Relaxed structures from a DFT study of C on S's site in free-standing monolayer GaS

They can include metastable forms and reference structures, such as a clean host or a free molecule. Learned potentials proposed many of the starting structures, and made any amorphous part.

A slab (CGa72S71, charge -1, net moment 1 μB), relaxed in r2SCAN+rVV10:
144
Lattice="21.4627 0 0 -10.7314 18.5873 0 0 0 21" pbc="T T F"
S -0.079 2.02 7.998
S 17.773 2.045 7.956
S 8.869 17.467 7.956
S -1.78 5.255 8.087
S -8.858 17.516 8.087
S 5.309 17.521 8.111
S 14.245 2.067 8.168
S 12.482 5.165 8.226
S 16.077 5.181 8.163
S -3.578 8.286 8.219
S 14.298 8.266 8.217
S 8.926 11.325 8.226
S 12.519 11.346 8.217
S -5.364 11.36 8.224
S -1.784 11.357 8.241
S -7.133 14.443 8.218
S -0.014 14.448 8.243
S 3.548 14.423 8.208
S 7.124 14.4 8.168
S 10.737 14.43 8.163
S -3.576 14.461 8.241
S 1.745 17.546 8.207
S 10.665 2.069 8.261
S 8.885 5.151 8.311
S 0.017 8.244 8.271
S 7.115 8.216 8.311
S 10.706 8.246 8.252
S 1.783 11.32 8.278
S 5.336 11.298 8.261
S -5.372 17.578 8.27
S -1.824 17.569 8.278
S 7.039 2.078 8.366
S 5.289 5.118 8.38
S 3.531 8.154 8.366
S 3.341 2.105 8.681
S 1.706 4.938 8.679
Ga 19.557 3.101 9.013
Ga 10.675 18.484 9.013
Ga 7.148 18.584 9.086
Ga 16.091 3.079 9.179
Ga -3.562 6.184 9.232
Ga -8.945 15.508 9.232
Ga 5.353 15.479 9.231
Ga 8.924 15.493 9.18
Ga 3.563 18.581 9.231
Ga 10.714 -0.001 9.322
Ga 12.489 3.094 9.291
Ga 10.706 6.185 9.334
Ga 14.301 6.19 9.271
Ga -5.367 9.294 9.295
Ga -1.781 9.287 9.315
Ga 8.921 9.277 9.334
Ga 12.511 9.288 9.301
Ga -7.154 12.389 9.295
Ga -3.578 12.391 9.306
Ga -0.002 12.384 9.326
Ga 3.568 12.376 9.323
Ga 7.136 12.367 9.292
Ga 10.723 12.388 9.271
Ga -5.368 15.499 9.314
Ga -1.796 15.49 9.326
Ga 1.782 15.485 9.293
Ga 8.884 3.085 9.379
Ga -0.078 6.199 9.403
Ga 7.094 6.161 9.413
Ga 5.325 9.248 9.38
Ga 1.77 9.266 9.393
Ga -7.189 18.517 9.403
Ga -3.61 18.585 9.393
Ga 5.271 3.098 9.537
Ga 3.53 6.113 9.536
Ga 1.289 2.809 9.729
Ga 0.131 0.272 11.397
Ga -1.489 3.075 11.397
Ga 17.966 0.046 11.531
C 0.382 2.287 11.488
Ga 16.232 3.083 11.618
Ga 8.998 15.613 11.618
Ga 14.357 0.011 11.665
Ga 12.574 3.094 11.726
Ga -3.513 6.143 11.674
Ga 14.337 6.182 11.706
Ga -5.353 9.282 11.73
Ga 12.527 9.297 11.738
Ga -7.157 12.408 11.73
Ga -3.574 12.393 11.742
Ga 7.178 12.44 11.726
Ga 10.735 12.423 11.706
Ga 1.814 15.503 11.73
Ga 5.4 15.525 11.666
Ga -8.956 15.571 11.674
Ga 10.761 0.002 11.758
Ga 8.962 3.085 11.815
Ga 0.001 6.219 11.838
Ga 10.744 6.192 11.769
Ga -1.776 9.298 11.754
Ga 1.787 9.297 11.833
Ga 5.365 9.316 11.816
Ga 8.946 9.306 11.769
Ga 0.008 12.399 11.764
Ga 3.594 12.415 11.758
Ga -5.355 15.498 11.753
Ga -1.777 15.492 11.763
Ga -7.132 18.576 11.839
Ga -3.574 18.583 11.833
Ga 7.141 6.187 11.855
Ga 5.365 3.108 11.957
Ga 3.586 6.189 11.956
S 18.101 2.088 12.579
S 9.071 17.729 12.579
S 14.417 2.074 12.726
S -1.764 5.037 12.729
S 16.141 5.131 12.729
S 7.216 14.546 12.726
S 10.726 14.51 12.728
S -9.039 17.639 12.728
S 5.458 17.607 12.682
S 10.799 2.064 12.834
S 12.558 5.158 12.805
S -3.565 8.219 12.777
S 14.32 8.248 12.796
S 10.747 8.269 12.829
S -5.369 11.357 12.804
S -1.792 11.37 12.826
S 5.399 11.417 12.835
S 8.958 11.394 12.806
S 12.515 11.375 12.796
S -3.569 14.447 12.825
S -7.184 14.488 12.776
S 0.027 14.472 12.822
S 3.624 14.501 12.789
S 1.851 17.572 12.789
S 7.216 2.048 12.935
S 8.975 5.164 12.876
S -0.026 8.306 12.9
S 3.594 8.322 12.935
S 7.172 8.288 12.876
S 1.803 11.398 12.851
S -5.338 17.508 12.9
S -1.747 17.547 12.851
S 3.665 1.982 13.009
Ga 1.425 2.886 13.044
S 5.4 5.183 13.027
S 1.761 5.278 13.008

A slab (CGa72S71, charge -1, net moment 1 μB), relaxed in HSE06:
144
Lattice="21.5908 0 0 -10.7954 18.6982 0 0 0 21" pbc="T T F"
S 0.001 2.078 8.206
S 3.599 2.074 8.19
S 7.196 2.078 8.218
S 10.796 2.078 8.217
S 14.395 2.078 8.216
S 17.993 2.073 8.189
S -1.795 5.196 8.189
S 1.796 5.196 8.192
S 5.392 5.191 8.218
S 8.995 5.194 8.218
S 12.596 5.194 8.218
S 16.199 5.191 8.216
S -3.598 8.309 8.216
S 0 8.312 8.213
S 3.599 8.309 8.217
S 7.196 8.309 8.219
S 10.795 8.31 8.22
S 14.395 8.309 8.218
S -5.398 11.427 8.217
S -1.799 11.428 8.213
S 1.8 11.428 8.213
S 5.398 11.427 8.217
S 8.997 11.428 8.218
S 12.594 11.428 8.218
S -7.198 14.544 8.216
S -3.598 14.543 8.213
S 0 14.543 8.215
S 3.598 14.543 8.213
S 7.198 14.544 8.216
S 10.796 14.55 8.217
S -8.993 17.662 8.192
S -5.397 17.659 8.214
S -1.798 17.659 8.213
S 1.798 17.659 8.213
S 5.397 17.659 8.212
S 8.993 17.662 8.188
Ga -0.001 0.003 9.318
Ga 3.583 0.01 9.275
Ga 7.191 0 9.279
Ga 10.795 -0.001 9.28
Ga 14.4 0 9.278
Ga 18.008 0.009 9.273
Ga -1.796 3.115 9.317
Ga 1.798 3.115 9.32
Ga 5.372 3.103 9.279
Ga 8.991 3.113 9.283
Ga 12.6 3.113 9.282
Ga 16.219 3.103 9.276
Ga -3.574 6.218 9.276
Ga 0 6.216 9.275
Ga 3.575 6.218 9.278
Ga 7.186 6.226 9.282
Ga 10.796 6.23 9.283
Ga 14.405 6.226 9.28
Ga -5.392 9.346 9.282
Ga -1.796 9.344 9.278
Ga 1.796 9.344 9.279
Ga 5.392 9.346 9.282
Ga 8.994 9.351 9.283
Ga 12.597 9.351 9.283
Ga -7.196 12.472 9.282
Ga -3.597 12.466 9.279
Ga 0 12.464 9.279
Ga 3.598 12.466 9.279
Ga 7.197 12.472 9.282
Ga 10.795 12.478 9.281
Ga -8.997 15.61 9.278
Ga -5.4 15.587 9.279
Ga -1.801 15.583 9.279
Ga 1.801 15.583 9.279
Ga 5.4 15.587 9.278
Ga 8.997 15.611 9.277
Ga 3.576 0.014 11.744
Ga 7.189 0.001 11.74
Ga 10.796 -0.001 11.741
Ga 14.403 0.001 11.739
Ga 18.016 0.013 11.741
Ga 5.349 3.101 11.741
Ga 8.986 3.112 11.743
Ga 12.605 3.112 11.742
Ga 16.242 3.101 11.738
Ga -3.561 6.198 11.738
Ga 0 6.206 11.744
Ga 3.561 6.198 11.74
Ga 7.183 6.224 11.742
Ga 10.796 6.229 11.744
Ga 14.409 6.225 11.741
Ga -5.388 9.343 11.742
Ga -1.795 9.341 11.739
Ga 1.796 9.341 11.74
Ga 5.389 9.343 11.743
Ga 8.993 9.351 11.744
Ga 12.598 9.351 11.743
Ga -7.198 12.477 11.743
Ga -3.598 12.466 11.741
Ga 0 12.463 11.74
Ga 3.598 12.466 11.741
Ga 7.198 12.477 11.742
Ga 10.795 12.482 11.741
Ga -9.007 15.63 11.74
Ga -5.403 15.589 11.74
Ga -1.801 15.583 11.74
Ga 1.802 15.583 11.74
Ga 5.403 15.589 11.739
Ga 9.008 15.632 11.739
Ga -0.001 0.186 11.798
Ga -1.638 3.023 11.796
Ga 1.638 3.023 11.799
C 0 2.078 12.286
S 3.571 2.075 12.812
S 7.184 2.079 12.8
S 10.796 2.077 12.805
S 14.408 2.079 12.798
S 18.021 2.074 12.807
S -1.783 5.17 12.808
S 1.783 5.171 12.809
S 5.386 5.187 12.8
S 8.993 5.193 12.806
S 12.599 5.193 12.805
S 16.205 5.187 12.798
S -3.593 8.298 12.798
S 0 8.307 12.8
S 3.593 8.299 12.799
S 7.194 8.308 12.806
S 10.796 8.31 12.806
S 14.397 8.307 12.805
S -5.397 11.427 12.804
S -1.799 11.425 12.804
S 1.799 11.426 12.804
S 5.398 11.427 12.805
S 8.997 11.431 12.806
S 12.594 11.431 12.806
S -3.599 14.544 12.805
S 0 14.543 12.804
S 3.6 14.544 12.804
S -7.204 14.553 12.8
S 7.205 14.554 12.798
S 10.795 14.557 12.799
S -9.008 17.685 12.808
S -5.401 17.661 12.8
S -1.8 17.66 12.805
S 1.801 17.66 12.804
S 5.401 17.662 12.799
S 9.008 17.685 12.809

A slab (CGa72S71, charge -2), relaxed in r2SCAN+rVV10:
144
Lattice="21.4627 0 0 -10.7314 18.5873 0 0 0 21" pbc="T T F"
S 3.572 2.054 8.178
S 7.153 2.064 8.201
S 10.732 2.065 8.2
S 14.312 2.064 8.201
S 17.893 2.054 8.181
S -1.775 5.164 8.18
S 1.776 5.164 8.18
S 5.353 5.155 8.209
S 8.94 5.162 8.201
S 12.524 5.162 8.201
S 16.111 5.156 8.208
S -3.574 8.259 8.201
S 0.001 8.262 8.206
S 3.576 8.26 8.201
S 7.152 8.258 8.201
S 10.732 8.261 8.202
S 14.312 8.259 8.201
S -5.365 11.359 8.2
S -1.788 11.36 8.197
S 1.789 11.36 8.197
S 5.367 11.359 8.199
S 8.944 11.363 8.2
S 12.52 11.363 8.201
S -7.154 14.459 8.2
S -3.575 14.456 8.197
S 0.001 14.457 8.199
S 3.576 14.456 8.197
S 7.155 14.46 8.201
S 10.732 14.472 8.208
S -8.935 17.565 8.18
S -5.364 17.554 8.206
S -1.787 17.554 8.197
S 1.788 17.554 8.197
S 5.365 17.555 8.207
S 8.935 17.566 8.179
S 0.001 2.065 8.284
Ga 3.553 0.015 9.283
Ga 7.146 0 9.274
Ga 10.732 -0.001 9.27
Ga 14.317 0 9.274
Ga 17.912 0.014 9.285
Ga 5.323 3.071 9.275
Ga 8.933 3.091 9.273
Ga 12.531 3.091 9.273
Ga 16.141 3.072 9.275
Ga -3.532 6.171 9.275
Ga 0 6.167 9.284
Ga 3.534 6.172 9.275
Ga 7.134 6.184 9.273
Ga 10.732 6.19 9.272
Ga 14.329 6.184 9.273
Ga -5.354 9.288 9.273
Ga -1.784 9.286 9.274
Ga 1.785 9.286 9.274
Ga 5.355 9.289 9.273
Ga 8.938 9.297 9.272
Ga 12.526 9.297 9.272
Ga -7.153 12.404 9.273
Ga -3.575 12.392 9.271
Ga 0.001 12.388 9.271
Ga 3.577 12.392 9.27
Ga 7.154 12.404 9.272
Ga 10.732 12.415 9.272
Ga -8.941 15.54 9.275
Ga -5.37 15.497 9.274
Ga -1.791 15.491 9.271
Ga 1.792 15.491 9.271
Ga 5.371 15.497 9.274
Ga 8.942 15.54 9.275
Ga 1.802 3.105 9.406
Ga 19.666 3.103 9.407
Ga 10.731 18.575 9.407
Ga 3.544 0.02 11.734
Ga 7.144 0.001 11.71
Ga 10.732 -0.001 11.708
Ga 14.319 0.002 11.71
Ga 17.92 0.019 11.737
Ga 5.294 3.07 11.713
Ga 8.929 3.09 11.708
Ga 12.535 3.09 11.708
Ga 16.168 3.071 11.713
Ga -3.517 6.148 11.713
Ga 3.518 6.148 11.714
Ga 0.001 6.156 11.736
Ga 7.131 6.182 11.708
Ga 10.732 6.189 11.708
Ga 14.332 6.183 11.708
Ga -5.351 9.285 11.709
Ga -1.784 9.284 11.71
Ga 1.785 9.283 11.71
Ga 5.352 9.285 11.708
Ga 8.937 9.297 11.708
Ga 12.526 9.297 11.708
Ga -7.154 12.408 11.708
Ga -3.575 12.392 11.708
Ga 0.001 12.388 11.708
Ga 3.577 12.392 11.707
Ga 7.155 12.408 11.708
Ga 10.732 12.419 11.707
Ga -5.372 15.498 11.71
Ga -1.791 15.491 11.708
Ga 1.792 15.492 11.708
Ga 5.373 15.498 11.71
Ga -8.954 15.564 11.713
Ga 8.955 15.565 11.713
Ga -0.001 0.284 11.867
Ga -1.541 2.954 11.867
Ga 1.542 2.954 11.866
C 0 2.065 12.591
S 3.565 2.053 12.821
S 7.145 2.067 12.775
S 10.732 2.066 12.777
S 14.318 2.067 12.775
S 17.898 2.053 12.821
S -1.771 5.158 12.821
S 1.772 5.158 12.82
S 5.351 5.154 12.773
S 8.939 5.162 12.778
S 12.525 5.162 12.778
S 16.112 5.155 12.772
S -3.573 8.252 12.775
S 0.001 8.271 12.78
S 3.574 8.252 12.775
S 7.151 8.258 12.777
S 10.732 8.261 12.777
S 14.312 8.258 12.778
S -5.365 11.359 12.777
S -1.789 11.361 12.781
S 1.79 11.361 12.78
S 5.366 11.359 12.777
S 8.944 11.363 12.777
S 12.519 11.364 12.777
S -7.159 14.464 12.776
S -3.575 14.455 12.781
S 0.001 14.457 12.778
S 3.576 14.455 12.78
S 7.161 14.464 12.775
S 10.732 14.474 12.772
S -5.357 17.55 12.779
S 5.357 17.55 12.781
S -8.938 17.572 12.819
S -1.786 17.554 12.781
S 1.786 17.554 12.781
S 8.939 17.571 12.822

A slab (CGa72S71, charge -2, net moment 2 μB), relaxed in r2SCAN+rVV10:
144
Lattice="21.4627 0 0 -10.7314 18.5873 0 0 0 21" pbc="T T F"
S 0.001 2.065 8.214
S 3.579 2.061 8.193
S 7.154 2.067 8.216
S 10.734 2.068 8.217
S 14.309 2.067 8.218
S 17.887 2.063 8.192
S -1.786 5.163 8.193
S 1.787 5.165 8.198
S 5.362 5.159 8.219
S 8.943 5.162 8.225
S 12.521 5.162 8.219
S 16.101 5.161 8.223
S -3.578 8.26 8.219
S 0 8.263 8.217
S 3.578 8.26 8.219
S 7.156 8.261 8.219
S 10.73 8.263 8.218
S 14.31 8.261 8.218
S -5.365 11.356 8.218
S -1.788 11.36 8.217
S 1.789 11.357 8.214
S 5.366 11.359 8.223
S 8.944 11.358 8.22
S 12.521 11.359 8.225
S -7.156 14.457 8.216
S -3.574 14.456 8.215
S -0.001 14.458 8.216
S 3.579 14.458 8.213
S 7.155 14.457 8.218
S 10.733 14.463 8.218
S -8.938 17.556 8.194
S -5.361 17.552 8.22
S -1.786 17.553 8.215
S 1.787 17.553 8.217
S 5.363 17.554 8.217
S 8.939 17.556 8.198
Ga 0.002 0 9.331
Ga 3.566 0.008 9.287
Ga 7.159 0.007 9.293
Ga 10.727 0.007 9.295
Ga 14.312 0.005 9.293
Ga 17.895 0.012 9.287
Ga -1.788 3.098 9.33
Ga 1.791 3.096 9.33
Ga 5.345 3.084 9.287
Ga 8.939 3.087 9.296
Ga 12.525 3.094 9.293
Ga 16.119 3.081 9.29
Ga -3.553 6.185 9.29
Ga -0.005 6.182 9.288
Ga 3.562 6.185 9.291
Ga 7.143 6.195 9.295
Ga 10.739 6.201 9.298
Ga 14.308 6.197 9.296
Ga -5.361 9.291 9.293
Ga -1.789 9.288 9.292
Ga 1.787 9.29 9.289
Ga 5.363 9.286 9.296
Ga 8.942 9.294 9.293
Ga 12.52 9.285 9.297
Ga -7.147 12.401 9.296
Ga -3.582 12.395 9.295
Ga 0.007 12.396 9.294
Ga 3.568 12.398 9.294
Ga 7.159 12.399 9.296
Ga 10.727 12.404 9.295
Ga -8.941 15.515 9.287
Ga -5.368 15.484 9.292
Ga -1.789 15.49 9.29
Ga 1.79 15.482 9.293
Ga 5.368 15.493 9.289
Ga 8.944 15.509 9.29
Ga 3.558 0.012 11.728
Ga 7.156 0.008 11.725
Ga 10.727 0.007 11.726
Ga 14.315 0.006 11.725
Ga 17.903 0.016 11.728
Ga 5.322 3.083 11.728
Ga 8.935 3.086 11.729
Ga 12.529 3.093 11.732
Ga 16.142 3.08 11.726
Ga -3.54 6.166 11.726
Ga -0.004 6.172 11.729
Ga 3.549 6.166 11.726
Ga 7.14 6.193 11.727
Ga 10.738 6.201 11.729
Ga 14.312 6.195 11.726
Ga -5.358 9.287 11.732
Ga -1.788 9.285 11.726
Ga 1.786 9.286 11.728
Ga 5.36 9.283 11.728
Ga 8.941 9.294 11.733
Ga 12.521 9.286 11.729
Ga -7.148 12.406 11.728
Ga -3.583 12.394 11.726
Ga 0.007 12.395 11.726
Ga 3.568 12.398 11.726
Ga 7.16 12.404 11.728
Ga 10.727 12.408 11.727
Ga -8.952 15.535 11.728
Ga -5.371 15.486 11.725
Ga -1.79 15.491 11.73
Ga 1.791 15.483 11.727
Ga 5.37 15.495 11.728
Ga 8.954 15.53 11.726
Ga 0.002 0.184 11.783
Ga -1.629 3.006 11.786
Ga 1.631 3.004 11.783
C 0.001 2.065 12.282
S 3.551 2.062 12.804
S 7.141 2.068 12.799
S 10.734 2.067 12.805
S 14.321 2.068 12.798
S 17.915 2.064 12.806
S -1.773 5.138 12.805
S 1.774 5.139 12.8
S 5.356 5.155 12.797
S 8.941 5.162 12.799
S 12.523 5.161 12.805
S 16.107 5.157 12.792
S -3.573 8.249 12.797
S 3.573 8.249 12.796
S 0 8.257 12.796
S 7.154 8.259 12.804
S 10.73 8.263 12.808
S 14.312 8.26 12.805
S -5.365 11.356 12.804
S -1.788 11.358 12.801
S 1.789 11.354 12.805
S 5.365 11.359 12.798
S 8.944 11.361 12.803
S 12.52 11.362 12.798
S -7.163 14.468 12.799
S -3.576 14.457 12.803
S -0.001 14.458 12.803
S 3.581 14.459 12.805
S 7.162 14.467 12.797
S 10.733 14.47 12.797
S -8.953 17.58 12.803
S -5.365 17.555 12.792
S -1.788 17.554 12.803
S 1.789 17.555 12.801
S 5.368 17.556 12.795
S 8.955 17.579 12.8

A slab (CGa72S71, charge -2), relaxed in HSE06:
144
Lattice="21.5908 0 0 -10.7954 18.6982 0 0 0 21" pbc="T T F"
S 3.594 2.066 8.176
S 7.195 2.077 8.197
S 10.796 2.077 8.195
S 14.396 2.077 8.196
S 17.998 2.066 8.174
S -1.786 5.195 8.174
S 1.787 5.196 8.176
S 5.384 5.186 8.205
S 8.993 5.193 8.196
S 12.598 5.193 8.196
S 16.207 5.186 8.203
S -3.596 8.309 8.197
S 0 8.312 8.203
S 3.597 8.309 8.198
S 7.194 8.308 8.197
S 10.795 8.31 8.197
S 14.397 8.308 8.196
S -5.397 11.427 8.195
S -1.799 11.428 8.193
S 1.799 11.428 8.193
S 5.398 11.427 8.196
S 8.997 11.43 8.197
S 12.594 11.431 8.196
S -7.197 14.545 8.197
S -3.597 14.543 8.193
S 0 14.543 8.195
S 3.597 14.542 8.193
S 7.197 14.545 8.197
S 10.796 14.558 8.204
S -8.989 17.67 8.177
S -5.397 17.659 8.204
S -1.798 17.659 8.193
S 1.798 17.658 8.192
S 5.396 17.659 8.202
S 8.988 17.669 8.172
S 0.002 2.078 8.277
Ga 3.573 0.015 9.274
Ga 7.188 0 9.262
Ga 10.795 -0.002 9.258
Ga 14.402 0 9.261
Ga 18.018 0.014 9.27
Ga 5.355 3.09 9.264
Ga 8.986 3.11 9.26
Ga 12.605 3.109 9.26
Ga 16.237 3.09 9.261
Ga -3.553 6.208 9.262
Ga 0 6.204 9.273
Ga 3.554 6.209 9.264
Ga 7.176 6.221 9.26
Ga 10.796 6.227 9.258
Ga 14.415 6.221 9.259
Ga -5.387 9.344 9.26
Ga -1.795 9.342 9.261
Ga 1.795 9.342 9.262
Ga 5.387 9.344 9.261
Ga 8.991 9.352 9.259
Ga 12.6 9.352 9.258
Ga -7.196 12.478 9.26
Ga -3.597 12.467 9.258
Ga 0 12.462 9.258
Ga 3.597 12.466 9.259
Ga 7.196 12.477 9.261
Ga 10.795 12.489 9.26
Ga -8.995 15.633 9.263
Ga -5.402 15.59 9.262
Ga -1.802 15.584 9.258
Ga 1.802 15.583 9.258
Ga 5.402 15.589 9.261
Ga 8.995 15.634 9.262
Ga 1.809 3.122 9.396
Ga 19.785 3.121 9.396
Ga 10.793 18.689 9.396
Ga 3.565 0.02 11.749
Ga 7.187 0.002 11.722
Ga 10.796 -0.001 11.719
Ga 14.404 0.002 11.721
Ga 18.027 0.018 11.746
Ga 5.326 3.088 11.726
Ga 8.982 3.108 11.719
Ga 12.61 3.108 11.719
Ga 16.266 3.088 11.723
Ga -3.538 6.185 11.724
Ga 0 6.194 11.748
Ga 3.537 6.184 11.726
Ga 7.173 6.218 11.719
Ga 10.796 6.226 11.719
Ga 14.418 6.219 11.718
Ga -5.383 9.341 11.719
Ga -1.795 9.34 11.721
Ga 1.795 9.339 11.722
Ga 5.383 9.341 11.72
Ga 8.991 9.352 11.719
Ga 12.6 9.352 11.718
Ga -7.197 12.482 11.719
Ga -3.597 12.466 11.719
Ga 0 12.462 11.72
Ga 3.597 12.466 11.72
Ga 7.197 12.482 11.72
Ga 10.795 12.493 11.719
Ga -5.404 15.59 11.722
Ga -1.802 15.584 11.72
Ga 1.803 15.584 11.72
Ga 5.404 15.59 11.721
Ga -9.007 15.658 11.725
Ga 9.008 15.659 11.724
Ga -0.001 0.29 11.884
Ga -1.547 2.97 11.881
Ga 1.547 2.971 11.884
C 0 2.077 12.594
S 3.59 2.064 12.828
S 7.189 2.079 12.778
S 10.796 2.078 12.78
S 14.403 2.079 12.777
S 18.003 2.063 12.823
S -1.783 5.191 12.824
S 1.782 5.193 12.828
S 5.383 5.185 12.775
S 8.992 5.193 12.78
S 12.599 5.193 12.779
S 16.208 5.186 12.774
S -3.595 8.302 12.777
S 0 8.322 12.783
S 3.595 8.303 12.778
S 7.194 8.307 12.78
S 10.796 8.31 12.779
S 14.397 8.307 12.779
S -5.398 11.427 12.779
S -1.8 11.43 12.784
S 1.8 11.43 12.784
S 5.398 11.427 12.781
S 8.997 11.431 12.78
S 12.594 11.431 12.779
S -7.202 14.549 12.778
S -3.596 14.541 12.784
S 0 14.543 12.781
S 3.596 14.541 12.784
S 7.203 14.55 12.777
S 10.795 14.56 12.775
S -8.989 17.674 12.826
S -5.387 17.653 12.783
S -1.796 17.659 12.784
S 1.797 17.659 12.784
S 5.388 17.654 12.782
S 8.989 17.674 12.827

A slab (CGa72S71, charge +2), relaxed in HSE06:
144
Lattice="21.5908 0 0 -10.7954 18.6982 0 0 0 21" pbc="T T F"
S 0.021 1.948 7.846
S 8.947 17.515 7.927
S 17.785 1.988 7.974
S -8.897 17.573 8.088
S 5.315 17.587 8.098
S 14.312 2.081 8.189
Ga 19.71 3.005 8.209
S 16.154 5.25 8.204
S 7.163 14.463 8.204
S 10.812 14.479 8.189
S 1.749 17.641 8.248
S 10.718 2.082 8.311
S 12.549 5.203 8.291
S -3.585 8.295 8.34
S 10.772 8.296 8.318
S 14.385 8.32 8.305
S -5.383 11.404 8.307
S -1.794 11.387 8.35
S 5.366 11.355 8.324
S 8.981 11.381 8.282
S 12.602 11.402 8.279
S -7.157 14.501 8.264
S -3.591 14.526 8.308
S -0.019 14.514 8.306
S 3.558 14.484 8.254
S -5.395 17.668 8.296
S -1.837 17.663 8.327
S 7.075 2.09 8.412
S 5.332 5.158 8.446
S 8.94 5.184 8.367
S 0.002 8.256 8.392
S 7.16 8.268 8.375
S 1.786 11.367 8.357
S -1.801 5.18 8.547
S 3.551 8.204 8.453
S 3.346 2.112 8.736
S 1.726 5.008 8.706
Ga 10.759 18.47 8.984
Ga 7.183 18.535 9.054
Ga 16.082 3.163 9.198
Ga 8.986 15.515 9.19
Ga 3.573 18.676 9.243
Ga 12.538 3.117 9.334
Ga 14.338 6.25 9.346
Ga 7.183 12.419 9.34
Ga 10.791 12.432 9.321
Ga 5.371 15.536 9.254
Ga 12.606 15.537 9.25
Ga 1.787 15.564 9.336
Ga 8.938 3.11 9.427
Ga 10.761 6.234 9.394
Ga 17.85 6.256 9.408
Ga -1.798 9.336 9.442
Ga 5.378 9.313 9.447
Ga 8.981 9.333 9.394
Ga 12.574 9.348 9.372
Ga 16.182 9.351 9.387
Ga 3.59 12.438 9.382
Ga 14.397 12.442 9.357
Ga -3.599 12.456 9.387
Ga -0.002 12.453 9.404
Ga -5.39 15.573 9.356
Ga -1.804 15.573 9.38
Ga -7.219 18.588 9.387
Ga -3.625 18.686 9.424
Ga -0.022 18.691 9.362
Ga 7.17 6.217 9.47
Ga 1.79 9.333 9.478
Ga 1.284 2.88 9.575
Ga 5.334 3.127 9.565
Ga 3.61 6.176 9.594
Ga 0.066 6.297 9.59
Ga 0.132 0.253 11.369
C 0.368 2.356 11.393
Ga 7.293 18.662 11.496
Ga 16.215 3.196 11.648
Ga 14.446 0.012 11.702
Ga -9.015 15.634 11.717
Ga 5.439 15.618 11.717
Ga 9.062 15.674 11.657
Ga 10.827 0.002 11.823
Ga 12.628 3.122 11.798
Ga 14.381 6.246 11.817
Ga 12.586 9.367 11.836
Ga -7.209 12.484 11.819
Ga -3.601 12.477 11.849
Ga 3.63 12.503 11.844
Ga 7.23 12.509 11.802
Ga 10.799 12.487 11.784
Ga -5.388 15.585 11.825
Ga -1.784 15.587 11.843
Ga 1.83 15.6 11.799
Ga -7.168 18.611 11.838
Ga 9.022 3.115 11.892
Ga -1.354 3.169 11.899
Ga 10.803 6.244 11.857
Ga 7.23 6.253 11.939
Ga 17.941 6.258 11.859
Ga -5.406 9.365 11.854
Ga -1.791 9.373 11.909
Ga 1.818 9.393 11.946
Ga 5.426 9.387 11.911
Ga 9.01 9.373 11.858
Ga 0.016 12.489 11.867
Ga -3.586 18.689 11.889
Ga 5.475 3.172 12.008
Ga 3.696 6.271 12.046
Ga 0.047 6.35 12.031
S 18.262 2.152 12.347
Ga 1.78 3.107 12.502
S 9.154 17.87 12.565
S 5.528 17.748 12.704
S -9.122 17.782 12.719
S 14.515 2.087 12.773
S -7.24 14.596 12.841
S 10.79 14.61 12.785
S 7.27 14.652 12.771
S 1.882 17.692 12.836
S 10.858 2.075 12.9
S -1.76 5.165 12.886
S 12.619 5.184 12.889
S 16.193 5.156 12.878
S -3.599 8.3 12.943
S 10.807 8.323 12.92
S 14.392 8.307 12.898
S -5.411 11.444 12.907
S -1.799 11.454 12.935
S 1.831 11.486 12.949
S 5.439 11.493 12.917
S 9.014 11.473 12.885
S 12.584 11.455 12.883
S -3.597 14.554 12.906
S 0.035 14.576 12.902
S 3.663 14.61 12.852
S -1.761 17.663 12.914
S 3.649 2.01 13.013
S 7.244 2.057 13.003
S 9.034 5.193 12.961
S 7.226 8.344 12.968
S 3.623 8.366 13.032
S -5.391 17.638 12.955
S 5.462 5.218 13.109
S 0.006 8.392 13.068
S 1.824 5.265 13.154
